Relaxed structures: amorphous In14Te67Se19

A learned potential made each cell by melting and quenching, and DFT then relaxed it at 0 K.

A cell of the glass, with its volume free (14 In, 19 Se and 67 Te atoms), relaxed in r2SCAN+rVV10:
100
Lattice="15.0869 0 0 0 15.0869 0 0 0 15.0869" pbc="T T T"
In 6.56 5.922 0.036
Te 8.393 14.966 0.021
Se 3.175 10.82 0.125
Te 13.693 3.842 0.151
Te 13.474 7.6 0.413
Te 9.76 10.781 0.393
In 5.026 9.11 0.924
Te 0.752 13.75 1.18
Te 9.24 2.32 1.321
Te 11.894 12.279 1.401
Te 3.76 15.051 1.443
Te 5.882 12.039 1.716
Te 6.601 0.935 1.982
Te 2.071 2.726 2.032
Te 13.466 14.935 2.145
Se 7.219 5.211 2.493
Te 0.629 5.094 2.622
Te 4.718 3.913 2.665
Te 12.589 3.368 3.181
Te 10.989 5.647 3.233
Te 3.065 6.451 3.152
Te 8.208 11.681 3.234
Te 13.838 8.088 3.261
Se 9.479 8.591 3.318
Te 10.717 1.189 3.426
Te 1.351 8.979 3.438
Se 5.044 8.71 3.552
In 12.915 10.859 3.692
In 7.258 7.374 4.009
Te 0.421 12.049 4.145
Te 0.658 1.234 4.208
Te 8.375 14.345 4.162
Te 3.998 14.795 4.187
Te 4.226 12.055 4.433
Se 10.478 12.937 5.011
Te 7.791 2.783 5.116
Te 13.975 14.117 5.343
Te 5.085 2.85 5.85
In 10.427 8.73 5.755
Te 10.965 5.898 6.046
Se 12.417 10.293 6.187
Te 14.057 4.663 6.278
Te 1.335 2.888 6.403
Te 7.246 6.52 6.699
Te 6.048 13.252 6.664
Te 3.297 6.5 6.912
Te 1 8.147 6.882
Se 8.461 10.126 6.975
Se 11.479 1.236 7.149
In 8.909 1.463 7.296
Te 0.995 11.244 7.424
In 9.765 12.423 7.446
Te 5.317 8.298 7.525
Te 0.124 13.895 7.975
Te 2.64 0.237 8.1
Se 5.322 2.054 8.339
Se 8.022 14.255 8.322
Te 4.266 13.179 8.791
Te 13.992 5.188 8.937
Te 2.434 4.494 9.35
Se 11.638 12.61 9.332
Te 11.007 4.521 9.404
In 8.888 9.331 9.396
In 11.484 0.178 9.494
Te 15.079 7.825 9.491
Te 8.451 3.159 9.564
Te 5.138 4.244 9.708
Se 11.386 8.962 9.842
Te 1.577 10.539 10.111
Se 7.915 7.31 10.745
Se 7.855 11.439 10.682
Se 13.499 1.266 10.75
Te 1.923 2.254 11.128
In 10.561 6.839 11.145
Te 9.477 1.083 11.359
In 10.27 12.016 11.56
Te 1.194 12.978 11.578
Te 5.287 0.261 11.724
Te 4.719 9.428 11.783
In 11.711 3.09 11.959
Te 4.158 6.781 12.134
Te 13.472 7.195 12.365
In 7.48 9.339 12.496
Te 14.459 4.617 12.576
Te 13.828 12.252 12.557
Se 10.465 9.864 13.109
Te 4.544 13.089 13.14
Se 10.656 14.151 13.083
In 13.419 15.054 13.058
Te 2.706 3.498 13.397
Te 7.822 4.065 13.442
Te 10.348 5.359 13.6
Te 1.723 9.461 13.607
Te 5.213 2.118 13.76
Te 1.067 0.245 13.951
Te 7.112 12.312 14.17
Se 12.126 1.915 14.435
Te 14.437 10.143 14.912
Te 3.776 6.587 14.987
Se 7.44 8.419 15.045

A cell of the glass, with its volume free (14 In, 19 Se and 67 Te atoms), relaxed in r2SCAN+rVV10:
100
Lattice="14.9606 0 0 0 14.9606 0 0 0 14.9606" pbc="T T T"
Te 14.361 7.236 0.17
Te 4.863 8.835 0.442
In 13.794 14.518 0.378
Te 3.229 5.91 0.571
Te 0.939 9.948 0.585
Te 5.669 4.565 0.669
Te 11.67 8.577 0.684
Te 6.686 12.563 0.707
Te 7.503 1.621 0.844
In 10.496 13.088 0.816
Te 9.225 10.15 1.051
Te 2.048 12.549 1.299
Te 5.18 14.925 1.327
Te 1.562 3.811 1.397
Se 12.814 12.367 1.818
Te 12.459 3.31 2.106
Te 10.238 5.263 2.509
Te 14.652 1.064 2.565
Te 14.531 6.353 2.754
Se 8.895 13.505 2.898
Te 3.169 2.199 3.033
Te 8.696 1.06 3.248
Te 5.061 8.454 3.23
Te 1.39 8.487 3.441
Te 5.354 3.81 3.508
Te 7.443 7.104 3.481
In 11.745 7.702 3.559
Te 9.086 9.389 3.793
Te 5.029 11.701 3.791
Te 1.072 12.925 3.822
Se 13.437 9.747 4.296
Te 5.091 14.503 4.401
Te 11.62 11.489 4.476
Te 12.609 14.885 4.654
Te 12.008 2.63 5.063
Te 2.644 10.963 5.091
Te 14.461 3.876 5.444
Te 2.977 5.561 5.432
Se 1.204 7.35 5.839
Se 11.875 6.707 6.033
Te 1.432 0.604 6.26
Te 8.91 4.485 6.553
Te 8.469 0.529 6.819
Se 5.918 2.107 6.758
Te 6.789 11.734 6.842
Te 8.684 9.262 6.928
Se 10.905 10.721 6.965
Te 4.35 13.505 7.055
Te 11.034 14.217 7.105
Te 5.498 8.86 7.15
In 12.793 8.784 7.262
Te 0.185 13.453 7.575
Te 4.259 6.241 7.787
In 9.765 6.766 8.022
Se 0.126 9.571 8.089
Te 14.67 4.084 8.171
In 6.604 4.59 8.169
Te 1.967 2.304 8.347
Te 12.167 1.395 8.418
Te 5.019 0.723 8.694
In 9.389 2.529 8.766
Te 3.814 10.399 9.199
Te 8.151 12.594 9.179
Se 11.681 7.739 9.523
Se 7.576 6.738 9.607
Te 1.65 14.083 9.937
Se 12.269 12.098 9.951
Se 7.049 2.958 10.201
Te 0.884 6.795 10.189
Se 10.757 4.219 10.373
In 14.352 10.555 10.373
Te 8.167 10.409 10.846
Te 9.676 0.156 11.026
In 10.973 9.915 10.966
Te 4.612 8.526 11.143
Te 13.502 1.146 11.168
Te 3.618 3.701 11.157
Te 1.927 11.561 11.196
In 8.422 5.028 11.466
Te 0.901 4.431 11.599
Te 5.494 13.4 11.58
Te 2.08 8.286 12.227
In 12.063 13.671 12.227
Se 13.287 9.121 12.307
In 11.133 2.499 12.446
Se 9.755 7.169 12.719
Te 7.517 14.809 12.793
Te 5.868 5.947 12.894
Te 2.548 0.049 12.977
Se 14.421 12.907 13.323
Te 4.149 2.288 13.445
Te 0.252 1.594 13.545
Se 10.68 11.729 13.471
Se 8.938 3.52 13.717
Te 4.943 11.549 13.78
Te 7.529 7.875 14.116
Te 12.933 4.122 14.173
In 13.169 10.838 14.454
Se 11.364 0.358 14.576
In 10.482 5.539 14.637

A cell of the glass, with its volume free (14 In, 19 Se and 67 Te atoms), relaxed in r2SCAN+rVV10:
100
Lattice="15.2203 0 0 0 15.2203 0 0 0 15.2203" pbc="T T T"
In 2.158 1.93 0.243
Se 10.679 4.292 0.55
Te 6.805 4.917 0.735
Se 2.683 4.423 0.874
Te 8.281 2.56 1.159
Te 6.176 0.676 1.383
In 2.429 8.26 1.354
Te 2.228 14.64 1.48
Te 6.745 9.537 1.569
Te 6.921 12.33 1.573
In 12.917 4.947 1.719
Se 2.371 10.874 1.834
Te 14.001 11.538 1.966
Te 11.2 11.762 2.432
Te 12.17 7.589 2.526
Te 11.256 1.573 2.635
Se 14.374 3.15 2.833
In 4.653 4.666 2.776
Se 0.485 7.426 2.924
Se 4.383 7.411 2.893
In 1.077 4.839 2.959
Te 9.57 6.498 3.359
Te 4.81 1.808 3.48
Te 0.339 14.509 3.479
Te 8.164 8.778 3.941
Te 2.573 10.811 4.336
Te 11.947 14.742 4.388
Te 7.727 2.661 4.53
Te 8.666 12.072 4.528
Te 10.649 3.413 4.626
Te 6.97 5.312 4.696
In 2.459 7.624 4.876
Te 14.292 10.415 4.947
Te 1.272 1.432 4.994
Te 5.313 10.673 5.022
Te 2.82 4.744 5.192
Te 11.421 11.085 5.233
Te 9.318 14.652 5.327
Te 13.963 5.077 5.811
Te 6.125 14.654 6.332
Se 5.003 8.624 6.504
Te 0.256 12.288 6.608
Te 2.674 0.195 6.98
Se 1.006 8.328 7.001
Te 6.692 2.022 7.118
Te 13.793 15.004 7.101
Te 13.35 7.381 7.237
Te 10.711 6.073 7.305
Te 0.668 4.068 7.538
Te 9.164 8.452 7.634
Te 12.318 2.004 8.206
Se 10.178 14.284 8.156
Te 11.669 10.262 8.289
Se 4.304 5.299 8.542
In 7.652 13.775 8.527
In 4.979 10.119 8.67
In 2.231 6.93 8.792
Te 0.654 0.073 8.945
Te 13.965 11.88 8.99
Te 7.566 11.036 9.144
Se 3.456 12.308 9.066
Te 7.52 4.913 9.261
Te 14.11 4.09 9.715
Te 10.213 4.495 9.749
Te 7.623 7.582 9.836
Te 3.269 3.384 9.882
Se 14.984 9.835 10.114
Se 6.651 0.134 10.422
Se 3.727 8.579 10.39
Te 12.772 1.035 10.742
In 2.143 10.652 10.723
Te 10.997 14.025 10.704
Te 0.429 6.303 10.938
Te 11.565 8.355 11.094
In 4.835 13.443 11.106
Te 2.757 0.135 11.717
Te 9.954 10.407 11.901
In 8.822 0.269 11.98
Te 2.567 4.843 12.124
Se 9.292 2.855 12.161
Te 6.295 11.537 12.498
Te 0.758 13.614 12.82
Te 10.733 6.545 13.11
Se 2.148 11.519 13.183
Te 14.046 3.759 13.275
Te 5.722 4.891 13.355
Te 5.323 7.601 13.71
In 11.321 2.68 13.808
Te 2.57 7.936 13.834
Se 14.429 9.295 13.935
Te 4.41 0.884 13.96
Se 15.023 1.597 14.231
Te 13.562 11.631 14.309
Te 9.147 14.37 14.524
Te 11.805 15.212 14.566
Te 10.502 10.416 14.703
Se 14.475 5.693 14.901
In 12.342 8.007 14.881
Te 8.569 8.329 14.924
Te 4.904 11.9 14.894

A cell of the glass, with its volume free (14 In, 19 Se and 67 Te atoms), relaxed in r2SCAN+rVV10:
100
Lattice="15.0432 0 0 0 15.0432 0 0 0 15.0432" pbc="T T T"
In 12.621 3.703 0.149
Te 5.127 3.926 0.071
Se 12.803 12.199 0.135
Te 13.703 0.887 0.448
Te 5.176 10.044 0.527
Te 1.56 1.093 0.779
Te 8.089 3.124 1.035
Te 4.601 1.456 1.38
Te 10.652 8.765 1.521
Te 2.984 11.559 1.466
In 14.489 10.849 1.578
Se 9.726 14.968 1.561
In 11.22 12.933 2.058
Te 7.215 6.839 2.17
Te 10.602 2.784 2.433
Te 1.495 5.519 2.429
Te 13.367 8.34 2.434
Te 13.944 4.589 2.695
Te 4.652 7.639 2.888
Te 6.927 11.855 3.102
Te 10.099 10.735 3.437
Te 4.602 13.389 3.423
Te 13.885 1.681 3.75
Te 10.687 5.218 3.811
Te 1.254 7.949 3.788
Te 0.308 12.308 3.827
Te 7.774 0.793 3.921
Te 1.622 1.502 4.052
Te 12.995 13.785 4.231
Te 5.212 4.527 4.404
In 5.369 9.63 4.863
Te 8.121 13.433 5.167
Te 12.704 8.551 5.365
Te 3.416 11.699 5.419
Te 5.529 1.942 5.475
Te 8.662 4.38 5.496
Se 7.721 8.423 5.598
Te 10.755 0.919 5.927
Te 14.664 6.579 5.963
In 6.263 6.329 6.427
Te 2.347 5.003 6.539
Te 1.865 2.292 6.736
Se 4.176 8.071 6.812
Te 13.175 1.114 7.247
Te 1.63 9.782 7.234
Te 12.763 4.79 7.278
Te 11.055 6.911 7.262
Te 9.758 3.073 7.676
Se 10.721 10.32 7.758
In 8.285 9.604 7.929
Se 6.584 11.624 8.019
Te 1.149 14.141 7.964
Te 14.857 11.697 8.172
Te 3.858 13.841 8.431
Te 5.692 2.686 8.766
In 5.108 9.55 8.825
Te 8.314 14.408 8.912
Te 6.459 5.44 9.114
Te 2.288 5.855 9.282
Te 12.506 14.341 9.253
Se 13.953 8.409 9.473
Se 14.762 2.669 9.609
Se 2.797 10.4 9.591
Te 9.554 5.417 9.753
Se 7.118 8.336 9.917
In 11.685 9.489 10.032
Te 10.279 0.679 10.297
Te 1.972 3.4 10.529
Se 12.145 5.32 10.562
Te 8.035 12.257 10.648
Te 4.41 14.303 11.122
Te 5.419 2.554 11.532
Te 12.286 11.89 11.474
In 0.082 9.033 11.685
In 13.205 3.135 11.755
Te 1.436 0.272 11.913
Te 15.009 11.835 11.885
Te 2.717 8.086 11.992
Se 10.213 8.53 12.006
Se 7.912 2.214 12.111
Te 3.683 11.663 12.071
Te 13.74 0.373 12.712
In 12.11 6.675 12.793
Te 9.587 13.608 12.837
Te 6.816 6.048 13.03
Se 10.986 2.476 13.295
Te 6.24 11.421 13.314
Se 14.393 4.713 13.448
In 9.048 4.336 13.626
Se 13.638 8.513 13.846
In 11.407 10.201 13.853
Te 2.511 4.343 14.066
Te 1.99 13.862 14.281
In 8.138 0.609 14.446
Se 9.116 11.682 14.471
Te 2.286 7.047 14.579
Te 5.566 14.51 14.695
Te 7.657 8.02 14.776
Se 10.867 5.874 14.944
Se 1.342 10.086 15.012

A cell of the glass, with its volume free (14 In, 19 Se and 67 Te atoms), relaxed in r2SCAN+rVV10:
100
Lattice="15.1025 0 0 0 15.1025 0 0 0 15.1025" pbc="T T T"
In 7.419 2.242 0.214
Te 11.557 0.002 0.327
Se 14.365 2.8 0.644
Se 9.844 3.537 0.71
Te 1.691 14.517 0.667
Te 2.961 3.795 0.825
Te 5.096 6.96 1.073
Te 0.631 5.27 1.352
In 5.542 14.365 1.399
Te 11.612 9.571 1.49
Te 12.939 6.794 1.648
Te 9.828 11.935 1.566
Se 7.916 0.288 2.147
Se 1.721 7.669 2.247
Te 7.429 10.272 2.249
Se 6.202 3.79 2.346
Te 14.168 11.044 2.301
In 2.341 1.568 2.392
Te 4.439 11.704 2.442
Se 12.088 0.006 2.792
Te 1.692 12.656 2.804
In 13.413 2.266 3.017
Te 8.254 5.119 3.197
Te 5.376 8.408 3.448
Se 4.275 0.262 3.619
Te 10.575 8.419 3.798
In 6.497 1.675 3.914
Te 14.928 7.982 3.93
Te 12.083 4.48 4.096
Se 0.54 1.626 4.362
Se 13.499 12.021 4.574
Te 8.921 10.474 4.677
In 0.056 14.153 4.997
Te 6.992 6.658 5.054
Te 3.338 5.79 5.164
Te 7.155 13.421 5.341
Te 0.547 5.788 5.603
Te 9.742 14.299 5.653
Te 1.697 10.28 5.765
Se 10.964 2.955 5.893
Te 6.855 2.613 6.497
In 3.37 8.236 6.567
Se 5.773 9.401 6.681
Te 3.95 11.781 6.805
Te 13.016 14.696 6.92
Te 12.927 8.889 7.033
Te 10.596 12.039 7.076
Te 2.015 13.897 7.168
Te 2.488 3.769 7.347
Te 4.677 1.158 7.356
Te 9.844 5.712 7.495
Te 12.656 2.245 7.689
Te 12.635 6.283 7.661
Te 6.178 13.951 7.921
Te 9.15 8.252 8.364
Te 0.374 12.002 8.531
Te 8.406 11.493 8.69
Se 6.226 5.571 9.083
In 5.924 8.257 9.074
Se 3.162 8.047 9.19
Te 0.999 2.133 9.313
In 3.572 5.477 9.303
Te 12.789 10.199 9.58
Te 10.296 15.069 9.579
Te 14.243 13.976 10.076
Te 12.526 4.446 10.528
Te 0.174 4.867 10.52
Se 6.529 1.751 10.636
Te 8.766 13.203 10.899
Te 3.922 13.869 10.931
Te 9.247 8.183 11.161
Te 6.639 10.062 11.172
Te 2.881 1.809 11.321
In 9.237 1.853 11.389
In 6.631 4.269 11.403
Se 9.323 4.494 11.391
Te 0.199 7.69 11.421
Te 12.187 8.201 11.413
Te 3.929 11.098 11.467
Te 12.404 2.085 12.028
Te 3.29 4.876 12.038
Te 0.47 10.72 12.23
Te 0.801 13.713 12.378
In 6.135 15.061 12.655
Te 12.371 11.297 13.196
Te 1.083 1.496 13.394
Te 2.123 7.242 13.393
Se 8.687 0.54 13.575
Te 9.731 11.901 13.849
Se 6.536 4.549 13.978
In 9.13 5.325 13.981
Te 12.151 6.171 14.03
Te 6.387 8.483 14.285
Te 6.494 12.638 14.27
In 12.148 3.362 14.499
Se 8.877 7.895 14.459
Te 3.989 11.285 14.531
Te 13.692 13.441 14.551
Se 4.945 1.206 14.715
Te 1.164 9.764 14.742

A cell of the glass, with its volume free (14 In, 19 Se and 67 Te atoms), relaxed in r2SCAN+rVV10:
100
Lattice="15.0951 0 0 0 15.0951 0 0 0 15.0951" pbc="T T T"
Te 11.624 6.918 0.142
Te 12.305 3.409 0.622
Te 15.048 3.736 0.641
Se 6.019 8.362 0.818
Te 7.824 5.339 0.891
Se 8.915 3.076 1.033
Te 2.369 14.973 1.096
Se 2.215 9.256 1.275
Te 10.912 10.855 1.388
Se 5.206 12.209 1.368
In 3.822 7.146 1.607
Te 13.806 7.569 1.695
Te 13.339 14.19 1.95
Te 4.996 2.392 1.965
Te 9.686 7.124 2.311
In 6.155 10.146 2.741
Te 13.178 10.172 2.728
In 7.539 1.54 2.841
Se 9.619 14.893 2.801
Te 3.067 12.297 3.09
Te 0.432 0.285 3.157
Te 0.675 3.592 3.321
Te 1.255 6.309 3.731
Te 10.977 4.898 3.8
Se 5.911 14.424 4.14
Te 7.285 6.386 4.179
Te 8.509 10.466 4.161
Te 4.044 6.5 4.315
In 8.205 13.219 4.288
Te 4.212 3.026 4.517
Te 12.523 2.298 4.735
Te 4.109 10.296 4.741
Te 0.484 12.285 5.075
In 10.129 0.956 5.241
Se 8.062 2.639 5.275
Te 2.948 0.798 5.71
Te 0.16 9.593 5.713
Te 11.553 11.138 5.993
Te 10.967 6.313 6.112
In 6.743 0.557 6.286
Te 1.541 3.109 6.649
Te 8.2 7.375 6.575
Te 0.132 5.965 6.657
Se 8.944 14.181 6.689
Te 6.426 10.878 6.808
Te 12.556 13.357 7.192
In 12.816 2.886 7.437
Se 2.361 6.749 7.528
Te 2.442 12.538 7.491
Te 12.79 9.324 7.624
Te 2.242 9.399 7.682
Te 5.448 4.205 8.115
Te 5.897 6.981 8.297
Te 4.967 0.838 8.399
Se 14.199 0.904 8.505
Se 10.643 2.091 8.585
Te 8.086 3.588 8.71
Se 13.89 4.897 8.782
Te 8.85 11.178 8.765
Te 4.944 11.848 9.009
Te 10.215 8.757 9.399
Te 0.417 12.687 9.546
Te 10.918 13.194 9.541
In 0.614 2.788 9.64
Se 14.979 8.325 10.009
Te 7.196 0.597 10.223
In 12.234 1.167 10.493
Se 2.48 4.429 10.476
Te 11.595 5.773 10.541
Te 3.741 9.575 10.563
Te 2.114 0.374 11.077
In 1.046 10.525 11.342
In 1.189 6.453 11.366
Te 13.079 13.583 11.444
Te 5.859 6.064 11.523
Te 8.23 3.299 11.679
Se 11.023 9.706 11.651
Se 13.968 2.716 11.884
In 13.087 8.067 11.854
Te 6.128 13.881 12.053
Te 3.732 2.286 12.403
Te 7.754 7.832 12.388
Te 10.015 1.284 12.487
Te 6.088 10.337 12.523
Te 9.77 5.591 12.66
Se 2.88 7.93 12.769
Te 15.07 0.598 12.977
Te 2.72 12.227 13.249
Se 14.459 6.222 13.284
Se 14.388 10.184 13.345
Te 9.181 13.19 13.311
Te 5.426 4.584 13.937
Te 5.174 0.501 14.043
Te 11.768 12.242 14.101
In 0.698 8.265 14.438
Te 8.065 10.929 14.525
In 4.186 10.292 14.803
Te 12.269 0.691 14.963
Te 2.948 5.107 15.004
Te 0.694 12.975 15.033
